Relaxed crystal structures

CsAu (Pm-3m), relaxed in HSEsol:
{"group": "Pm-3m", "cell": {"a": 4.223}, "sites": [["Cs", "1a", 0, 0, 0], ["Au", "1b", 0.5, 0.5, 0.5]]}

InCl (Pm-3m), relaxed in HSEsol:
{"group": "Pm-3m", "cell": {"a": 3.75}, "sites": [["In", "1a", 0, 0, 0], ["Cl", "1b", 0.5, 0.5, 0.5]]}

InI (Pm-3m), relaxed in HSEsol:
{"group": "Pm-3m", "cell": {"a": 4.125}, "sites": [["In", "1a", 0, 0, 0], ["I", "1b", 0.5, 0.5, 0.5]]}

RuSi (Pm-3m), relaxed in HSEsol:
{"group": "Pm-3m", "cell": {"a": 2.886}, "sites": [["Ru", "1a", 0, 0, 0], ["Si", "1b", 0.5, 0.5, 0.5]]}

RaTe (Pm-3m), relaxed in HSEsol:
{"group": "Pm-3m", "cell": {"a": 4.268}, "sites": [["Ra", "1a", 0, 0, 0], ["Te", "1b", 0.5, 0.5, 0.5]]}
